Relaxed crystal structures

YMgAl (F-43m), relaxed in PBEsol:
{"group": "F-43m", "cell": {"a": 6.794}, "sites": [["Y", "4a", 0, 0, 0], ["Mg", "4b", 0.5, 0.5, 0.5], ["Al", "4c", 0.25, 0.25, 0.25]]}

YMgAl (P-62m), relaxed in PBEsol:
{"group": "P-62m", "cell": {"a": 7.304, "c": 4.505}, "sites": [["Y", "3f", 0.5671, 0, 0], ["Mg", "3g", 0.2416, 0, 0.5], ["Al", "2d", "1/3", "2/3", 0.5], ["Al", "1a", 0, 0, 0]]}

Y3Mg2Al (P-3m1), relaxed in PBEsol:
{"group": "P-3m1", "cell": {"a": 5.21, "c": 6.385}, "sites": [["Al", "1a", 0, 0, 0], ["Mg", "2d", "1/3", "2/3", 0.3435], ["Y", "1b", 0, 0, 0.5], ["Y", "2d", "1/3", "2/3", 0.8417]]}

YZnAl (P-62m), relaxed in PBEsol:
{"group": "P-62m", "cell": {"a": 6.896, "c": 4.355}, "sites": [["Y", "3f", 0.5637, 0, 0], ["Zn", "3g", 0.2392, 0, 0.5], ["Al", "2d", "1/3", "2/3", 0.5], ["Al", "1a", 0, 0, 0]]}
